Relaxed structures from a DFT study of Ta on Ti's site at the top of the slip by 1/2[1-10] on (110) in TiN (Fm-3m)

They can include metastable forms and reference structures, such as a clean host or a free molecule. Learned potentials proposed many of the starting structures, and made any amorphous part.

A guest at one site (N60TaTi59), relaxed in r2SCAN with the slip held:
120
Lattice="5.9855 -4.2324 0 5.9855 4.2324 0 0 -2.1162 22.8036" pbc="T T T"
Ti 4.489 -2.116 0.796
Ti 7.482 -2.117 0.797
N 1.496 0 0.795
N 4.489 0 0.795
N 7.482 0 0.795
N 10.475 0 0.795
Ti 4.489 2.116 0.796
Ti 7.482 2.117 0.796
Ti 5.985 -4.233 2.298
N 2.993 -2.116 2.29
N 5.985 -2.116 2.29
N 8.979 -2.116 2.29
Ti 2.993 0 2.298
Ti 5.986 0 2.297
Ti 8.978 0 2.297
N 5.985 2.116 2.29
Ti 4.49 -2.116 3.773
Ti 7.482 -2.115 3.772
N 1.496 0 3.781
N 4.489 0 3.781
N 7.482 0 3.782
N 10.474 0 3.781
Ti 4.489 2.116 3.773
Ti 7.482 2.115 3.772
Ti 5.987 -4.232 5.268
N 2.993 -2.116 5.277
N 5.985 -2.116 5.277
N 8.978 -2.116 5.277
Ti 2.991 0 5.268
Ti 5.984 0 5.268
Ti 8.979 0 5.268
N 5.985 2.116 5.277
Ti 4.489 -2.116 6.783
Ti 7.482 -2.116 6.775
N 1.496 0 6.765
N 4.49 0 6.764
N 7.482 0 6.765
N 10.474 0 6.764
Ti 4.489 2.116 6.783
Ti 7.482 2.116 6.776
Ti 5.977 -4.232 8.264
N 2.995 -2.118 8.286
N 5.983 -2.115 8.286
N 8.98 -2.115 8.286
Ti 3.001 0 8.264
Ti 5.982 0 8.274
Ti 8.982 0 8.274
N 5.984 2.115 8.286
Ti 4.489 -2.116 9.693
Ti 7.482 -2.088 9.67
N 1.496 0 9.669
N 4.492 0 9.703
N 7.482 0 9.703
N 10.472 0 9.703
Ti 4.489 2.116 9.693
Ti 7.482 2.089 9.671
Ti 4.508 -4.233 11.7
Ta 7.482 -4.232 11.682
N 1.496 -2.13 11.687
N 4.489 -2.116 11.695
N 7.482 -2.102 11.687
N 10.474 -2.116 11.695
Ti 4.47 0 11.7
Ti 7.482 0 11.716
Ti 3.002 -2.134 13.138
Ti 5.976 -2.098 13.139
Ti 8.988 -2.098 13.139
N 5.98 0 13.115
N 8.984 0 13.115
Ti 5.976 2.098 13.138
N 5.987 -4.232 13.155
N 2.991 0 13.155
Ti 4.486 -4.233 14.626
Ti 7.482 -4.233 14.648
N 1.496 -2.117 14.639
N 4.489 -2.116 14.642
N 7.482 -2.114 14.639
N 10.475 -2.116 14.642
Ti 4.492 0 14.626
Ti 7.482 0 14.632
N 5.984 -4.232 16.134
Ti 2.992 -2.116 16.137
Ti 5.987 -2.116 16.137
Ti 8.977 -2.116 16.137
N 2.994 0 16.134
N 5.983 0 16.129
N 8.98 0 16.129
Ti 5.986 2.117 16.137
Ti 4.491 -4.232 17.637
Ti 7.482 -4.232 17.643
N 1.496 -2.116 17.628
N 4.489 -2.116 17.628
N 7.482 -2.116 17.628
N 10.475 -2.116 17.628
Ti 4.488 0 17.637
Ti 7.482 0 17.634
N 5.984 -4.233 19.12
Ti 2.993 -2.117 19.112
Ti 5.985 -2.115 19.112
Ti 8.978 -2.115 19.112
N 2.994 0 19.12
N 5.986 0 19.118
N 8.977 0 19.118
Ti 5.986 2.116 19.112
Ti 4.489 -4.232 20.612
Ti 7.482 -4.232 20.612
N 1.496 -2.116 20.613
N 4.489 -2.116 20.613
N 7.482 -2.116 20.613
N 10.474 -2.116 20.613
Ti 4.489 0 20.612
Ti 7.482 0 20.613
N 5.985 -4.232 22.106
Ti 2.993 -2.116 22.106
Ti 5.985 -2.116 22.106
Ti 8.978 -2.116 22.106
N 2.993 0 22.106
N 5.985 0 22.106
N 8.978 0 22.106
Ti 5.985 2.116 22.106

A guest at one site (N60TaTi59), relaxed in r2SCAN with the slip held:
120
Lattice="5.9855 -4.2324 0 5.9855 4.2324 0 0 -2.1162 22.8036" pbc="T T T"
Ti 4.489 -2.116 0.798
Ti 7.482 -2.116 0.798
N 1.496 0 0.797
N 4.489 0 0.796
N 7.482 0 0.796
N 10.475 0 0.797
Ti 4.489 2.116 0.798
Ti 7.482 2.116 0.798
Ti 5.985 -4.232 2.3
N 2.993 -2.116 2.292
N 5.985 -2.116 2.292
N 8.978 -2.116 2.292
Ti 2.993 0 2.301
Ti 5.985 0 2.301
Ti 8.978 0 2.301
N 5.985 2.116 2.292
Ti 4.489 -2.116 3.776
Ti 7.482 -2.116 3.776
N 1.496 0 3.785
N 4.489 0 3.785
N 7.482 0 3.785
N 10.475 0 3.785
Ti 4.489 2.116 3.776
Ti 7.482 2.116 3.776
Ti 5.985 -4.233 5.272
N 2.993 -2.116 5.281
N 5.985 -2.116 5.281
N 8.978 -2.116 5.281
Ti 2.993 0 5.272
Ti 5.985 0 5.273
Ti 8.978 0 5.272
N 5.985 2.116 5.281
Ti 4.49 -2.116 6.783
Ti 7.481 -2.116 6.783
N 1.496 0 6.77
N 4.489 0 6.77
N 7.482 0 6.77
N 10.475 0 6.77
Ti 4.489 2.116 6.784
Ti 7.482 2.116 6.784
Ti 5.985 -4.233 8.281
N 2.992 -2.116 8.289
N 5.985 -2.116 8.293
N 8.979 -2.116 8.289
Ti 2.993 0 8.279
Ti 5.985 0.001 8.281
Ti 8.978 0 8.279
N 5.985 2.116 8.29
Ti 4.483 -2.116 9.682
Ti 7.488 -2.116 9.682
N 1.497 -0.001 9.704
N 4.489 0 9.704
N 7.482 0 9.704
N 10.474 -0.001 9.704
Ti 4.49 2.116 9.686
Ti 7.481 2.116 9.686
Ti 4.479 -4.248 11.698
Ti 7.492 -4.248 11.698
N 1.502 -2.116 11.683
N 4.48 -2.116 11.679
N 7.491 -2.116 11.679
N 10.469 -2.116 11.683
Ti 4.478 0.016 11.698
Ti 7.492 0.016 11.698
N 5.985 -4.255 13.106
Ti 2.969 -2.116 13.126
Ta 5.985 -2.116 13.128
Ti 9.002 -2.116 13.126
N 2.993 0 13.113
N 5.985 0.023 13.106
N 8.978 0 13.113
Ti 5.985 2.116 13.119
Ti 4.48 -4.248 14.626
Ti 7.491 -4.248 14.626
N 1.494 -2.116 14.638
N 4.473 -2.116 14.645
N 7.498 -2.116 14.645
N 10.477 -2.116 14.638
Ti 4.48 0.016 14.626
Ti 7.491 0.016 14.626
N 5.985 -4.232 16.127
Ti 3.002 -2.116 16.132
Ti 8.968 -2.116 16.132
N 2.993 0 16.129
N 5.985 -0.001 16.126
N 8.978 0 16.129
Ti 5.985 2.116 16.136
Ti 5.985 -2.116 16.151
Ti 4.49 -4.233 17.634
Ti 7.481 -4.233 17.634
N 1.497 -2.116 17.625
N 4.488 -2.116 17.63
N 7.483 -2.116 17.63
N 10.474 -2.116 17.625
Ti 4.49 0.001 17.634
Ti 7.481 0.001 17.634
N 5.985 -4.234 19.118
Ti 2.992 -2.116 19.112
Ti 5.985 -2.116 19.111
Ti 8.979 -2.116 19.112
N 2.993 0 19.118
N 5.985 0.001 19.118
N 8.978 0 19.118
Ti 5.985 2.116 19.115
Ti 4.49 -4.232 20.613
Ti 7.481 -4.232 20.613
N 1.497 -2.116 20.614
N 4.489 -2.116 20.614
N 7.482 -2.116 20.614
N 10.474 -2.116 20.614
Ti 4.49 0 20.613
Ti 7.481 0 20.613
N 5.985 -4.233 22.107
Ti 2.992 -2.116 22.107
Ti 5.985 -2.116 22.107
Ti 8.979 -2.116 22.107
N 2.993 0 22.107
N 5.985 0 22.107
N 8.978 0 22.107
Ti 5.985 2.116 22.106

A guest at one site (N60TaTi59), relaxed in r2SCAN with the slip held:
120
Lattice="5.9855 -4.2324 0 5.9855 4.2324 0 0 -2.1162 22.8036" pbc="T T T"
Ti 4.488 -2.116 0.8
Ti 7.482 -2.116 0.8
N 1.496 0 0.799
N 4.489 0 0.799
N 7.482 0 0.799
N 10.475 0 0.799
Ti 4.49 2.116 0.8
Ti 7.482 2.116 0.799
Ti 5.985 -4.232 2.303
N 2.993 -2.116 2.295
N 5.985 -2.116 2.295
N 8.979 -2.116 2.295
Ti 2.993 0 2.303
Ti 5.986 0 2.302
Ti 8.978 0 2.302
N 5.986 2.116 2.295
Ti 4.49 -2.116 3.779
Ti 7.482 -2.116 3.778
N 1.496 0 3.787
N 4.489 0 3.787
N 7.482 0 3.788
N 10.475 0 3.787
Ti 4.488 2.116 3.779
Ti 7.482 2.116 3.778
Ti 5.986 -4.232 5.275
N 2.993 -2.116 5.283
N 5.986 -2.116 5.284
N 8.978 -2.116 5.284
Ti 2.992 0 5.275
Ti 5.985 0 5.275
Ti 8.979 0 5.275
N 5.986 2.116 5.283
Ti 4.489 -2.116 6.787
Ti 7.482 -2.116 6.787
N 1.496 0 6.772
N 4.489 0 6.772
N 7.482 0 6.773
N 10.474 0 6.772
Ti 4.489 2.116 6.787
Ti 7.482 2.116 6.787
Ti 5.985 -4.232 8.28
N 2.993 -2.117 8.294
N 5.985 -2.116 8.294
N 8.978 -2.116 8.294
Ti 2.993 0 8.28
Ti 5.985 0 8.282
Ti 8.979 0 8.282
N 5.985 2.116 8.294
Ti 4.489 -2.116 9.689
Ti 7.482 -2.112 9.69
N 1.496 0 9.702
N 4.488 0 9.705
N 7.482 0 9.708
N 10.475 0 9.705
Ti 4.489 2.116 9.689
Ti 7.482 2.113 9.69
Ti 4.495 -4.233 11.703
Ti 7.482 -4.233 11.683
N 1.496 -2.115 11.685
N 4.489 -2.116 11.682
N 7.482 -2.116 11.685
N 10.475 -2.116 11.682
Ti 4.484 0 11.703
Ti 7.482 0 11.705
N 5.974 -4.232 13.088
Ti 3.001 -2.127 13.104
Ti 5.978 -2.106 13.104
Ti 8.986 -2.106 13.104
N 3.004 0 13.088
N 5.985 0 13.097
N 8.979 0 13.097
Ti 5.977 2.106 13.104
Ti 4.471 -4.233 14.612
Ta 7.482 -4.232 14.611
N 1.496 -2.135 14.631
N 4.489 -2.116 14.628
N 7.482 -2.097 14.631
N 10.475 -2.116 14.628
Ti 4.507 0 14.612
Ti 7.482 0 14.614
N 5.978 -4.233 16.133
Ti 3.005 -2.136 16.144
Ti 5.974 -2.096 16.144
Ti 8.99 -2.096 16.144
N 3.001 0 16.133
N 5.985 0 16.126
N 8.979 0 16.126
Ti 5.973 2.096 16.144
Ti 4.496 -4.232 17.631
N 1.496 -2.115 17.625
N 4.489 -2.116 17.629
N 7.482 -2.118 17.625
N 10.475 -2.116 17.629
Ti 4.482 0 17.631
Ti 7.482 0 17.634
Ti 7.482 -4.232 17.661
N 5.985 -4.232 19.123
Ti 2.993 -2.116 19.111
Ti 5.985 -2.116 19.111
Ti 8.979 -2.116 19.111
N 2.993 0 19.123
N 5.985 0 19.118
N 8.979 0 19.118
Ti 5.985 2.116 19.111
Ti 4.491 -4.232 20.613
Ti 7.482 -4.232 20.616
N 1.496 -2.117 20.615
N 4.489 -2.116 20.617
N 7.482 -2.115 20.615
N 10.475 -2.116 20.617
Ti 4.487 0 20.613
Ti 7.482 0 20.619
N 5.985 -4.232 22.11
Ti 2.992 -2.117 22.11
Ti 5.986 -2.115 22.11
Ti 8.978 -2.115 22.11
N 2.993 0 22.11
N 5.985 0 22.109
N 8.979 0 22.109
Ti 5.986 2.115 22.11

A guest at one site (N60TaTi59), relaxed in r2SCAN with the slip held:
120
Lattice="5.9855 -4.2324 0 5.9855 4.2324 0 0 -2.1162 22.8036" pbc="T T T"
Ti 4.496 -2.116 0.8
Ti 7.482 -2.116 0.83
N 1.496 0.001 0.802
N 4.489 0 0.808
N 7.482 -0.001 0.802
N 10.475 0 0.808
Ti 4.482 2.116 0.8
Ti 7.482 2.116 0.803
Ti 5.986 -4.232 2.309
N 2.994 -2.116 2.3
N 5.984 -2.116 2.304
N 8.98 -2.116 2.304
Ti 2.992 0 2.309
Ti 5.986 0 2.309
Ti 8.978 0 2.309
N 5.985 2.116 2.3
Ti 4.491 -2.116 3.785
Ti 7.482 -2.116 3.787
N 1.496 -0.001 3.794
N 4.489 0 3.795
N 7.482 0.001 3.794
N 10.475 0 3.795
Ti 4.487 2.116 3.785
Ti 7.482 2.116 3.789
Ti 5.986 -4.234 5.283
N 2.993 -2.116 5.29
N 5.985 -2.116 5.291
N 8.979 -2.116 5.291
Ti 2.992 -0.001 5.283
Ti 5.986 0.001 5.282
Ti 8.978 0.001 5.282
N 5.985 2.116 5.29
Ti 4.488 -2.116 6.794
Ti 7.482 -2.116 6.793
N 1.496 0 6.779
N 4.489 0 6.779
N 7.482 0 6.779
N 10.475 0 6.779
Ti 4.49 2.116 6.794
Ti 7.482 2.116 6.793
Ti 5.986 -4.232 8.289
N 2.993 -2.116 8.301
N 5.985 -2.116 8.301
N 8.978 -2.116 8.301
Ti 2.993 0 8.289
Ti 5.985 0 8.288
Ti 8.978 0 8.288
N 5.985 2.116 8.301
Ti 4.489 -2.116 9.697
Ti 7.482 -2.116 9.697
N 1.496 0 9.713
N 4.49 0 9.713
N 7.482 0 9.712
N 10.474 0 9.713
Ti 4.489 2.116 9.697
Ti 7.482 2.116 9.696
Ti 4.488 -4.233 11.706
Ti 7.482 -4.233 11.706
N 1.496 -2.116 11.69
N 4.489 -2.116 11.69
N 7.482 -2.116 11.689
N 10.475 -2.116 11.69
Ti 4.49 0 11.706
Ti 7.482 0 11.705
N 5.985 -4.232 13.101
Ti 2.993 -2.117 13.114
Ti 5.986 -2.116 13.114
Ti 8.978 -2.116 13.114
N 2.993 0 13.101
N 5.986 0 13.102
N 8.978 0 13.102
Ti 5.986 2.115 13.114
Ti 4.489 -4.233 14.609
Ti 7.482 -4.233 14.607
N 1.496 -2.117 14.624
N 4.489 -2.116 14.622
N 7.482 -2.115 14.624
N 10.475 -2.116 14.622
Ti 4.489 0 14.609
Ti 7.482 0 14.605
N 5.985 -4.233 16.109
Ti 2.993 -2.116 16.122
Ti 5.985 -2.116 16.121
Ti 8.978 -2.116 16.121
N 2.993 0 16.109
N 5.984 0 16.114
N 8.979 0 16.114
Ti 5.985 2.117 16.122
Ti 4.498 -4.232 17.623
Ti 7.482 -4.232 17.599
N 1.496 -2.115 17.612
N 4.489 -2.116 17.606
N 7.482 -2.117 17.612
N 10.475 -2.116 17.606
Ti 4.48 0 17.623
Ti 7.482 0 17.618
N 5.974 -4.232 19.097
Ti 3.005 -2.133 19.089
Ti 5.973 -2.099 19.089
Ti 8.991 -2.099 19.089
N 3.004 0 19.097
N 5.987 0 19.104
N 8.976 0 19.104
Ti 5.973 2.099 19.089
Ti 4.468 -4.232 20.608
Ta 7.482 -4.232 20.608
N 1.496 -2.135 20.609
N 4.489 -2.116 20.61
N 7.482 -2.097 20.609
N 10.475 -2.116 20.61
Ti 4.51 0 20.608
Ti 7.482 0 20.611
N 5.976 -4.232 22.121
Ti 3.004 -2.133 22.119
Ti 5.974 -2.099 22.119
Ti 8.99 -2.099 22.119
N 3.003 0 22.121
N 5.986 0 22.113
N 8.978 0 22.113
Ti 5.974 2.1 22.119

A guest at one site (N60TaTi59), relaxed in r2SCAN with the slip held:
120
Lattice="5.9855 -4.2324 0 5.9855 4.2324 0 0 -2.1162 22.8036" pbc="T T T"
Ti 4.477 -2.133 0.811
Ti 7.494 -2.133 0.811
N 1.495 0 0.804
N 4.479 0 0.812
N 7.492 0 0.812
N 10.476 0 0.804
Ti 4.477 2.133 0.811
Ti 7.494 2.133 0.811
Ti 5.985 -4.232 2.309
N 2.993 -2.116 2.305
N 5.985 -2.115 2.299
N 8.978 -2.116 2.305
Ti 3 0 2.305
Ti 5.985 0 2.333
Ti 8.971 0 2.305
N 5.985 2.115 2.299
Ti 4.49 -2.115 3.786
Ti 7.481 -2.115 3.786
N 1.497 0 3.794
N 4.488 0 3.799
N 7.483 0 3.799
N 10.474 0 3.794
Ti 4.489 2.115 3.786
Ti 7.482 2.115 3.786
Ti 5.985 -4.233 5.287
N 2.993 -2.116 5.293
N 5.985 -2.117 5.292
N 8.978 -2.116 5.293
Ti 2.993 0 5.284
Ti 5.985 0 5.286
Ti 8.978 0 5.284
N 5.985 2.118 5.292
Ti 4.49 -2.117 6.795
Ti 7.481 -2.117 6.795
N 1.497 0 6.781
N 4.488 0 6.781
N 7.483 0 6.781
N 10.474 0 6.781
Ti 4.49 2.117 6.796
Ti 7.481 2.117 6.796
Ti 5.985 -4.232 8.289
N 2.993 -2.116 8.303
N 5.985 -2.116 8.303
N 8.978 -2.116 8.303
Ti 2.992 0 8.29
Ti 5.985 0 8.29
Ti 8.979 0 8.29
N 5.985 2.116 8.302
Ti 4.489 -2.116 9.699
Ti 7.481 -2.116 9.699
N 1.496 0 9.715
N 4.489 0 9.714
N 7.482 0 9.714
N 10.475 0 9.715
Ti 4.49 2.116 9.699
Ti 7.481 2.116 9.699
Ti 4.49 -4.233 11.707
Ti 7.481 -4.233 11.707
N 1.496 -2.116 11.691
N 4.489 -2.116 11.692
N 7.482 -2.116 11.692
N 10.475 -2.116 11.691
Ti 4.489 0 11.707
Ti 7.481 0 11.707
N 5.985 -4.232 13.103
Ti 2.992 -2.116 13.116
Ti 5.985 -2.116 13.116
Ti 8.979 -2.116 13.116
N 2.993 0 13.103
N 5.985 0 13.103
N 8.978 0 13.103
Ti 5.985 2.116 13.117
Ti 4.49 -4.233 14.61
Ti 7.481 -4.233 14.61
N 1.497 -2.116 14.625
N 4.488 -2.116 14.625
N 7.483 -2.116 14.625
N 10.474 -2.116 14.625
Ti 4.49 0 14.61
Ti 7.481 0 14.61
N 5.985 -4.234 16.114
Ti 2.993 -2.116 16.122
Ti 5.985 -2.116 16.12
Ti 8.978 -2.116 16.122
N 2.993 0 16.113
N 5.985 0.001 16.114
N 8.978 0 16.113
Ti 5.985 2.116 16.119
Ti 4.489 -4.231 17.62
Ti 7.482 -4.231 17.62
N 1.497 -2.116 17.612
N 4.488 -2.116 17.607
N 7.483 -2.116 17.607
N 10.474 -2.116 17.612
Ti 4.49 -0.001 17.62
Ti 7.481 -0.001 17.62
N 5.985 -4.231 19.107
Ti 3 -2.116 19.101
Ti 5.985 -2.116 19.072
Ti 8.971 -2.116 19.101
N 2.993 0 19.1
N 5.985 -0.001 19.107
N 8.978 0 19.1
Ti 5.985 2.116 19.097
Ti 4.477 -4.249 20.595
Ti 7.494 -4.249 20.595
N 1.495 -2.116 20.602
N 4.479 -2.116 20.594
N 7.492 -2.116 20.594
N 10.476 -2.116 20.602
Ti 4.477 0.017 20.595
Ti 7.494 0.017 20.595
N 5.985 -4.252 22.105
Ti 2.971 -2.116 22.105
Ta 5.985 -2.116 22.105
Ti 9 -2.116 22.105
N 2.993 0 22.105
N 5.985 0.02 22.105
N 8.978 0 22.105
Ti 5.985 2.116 22.105
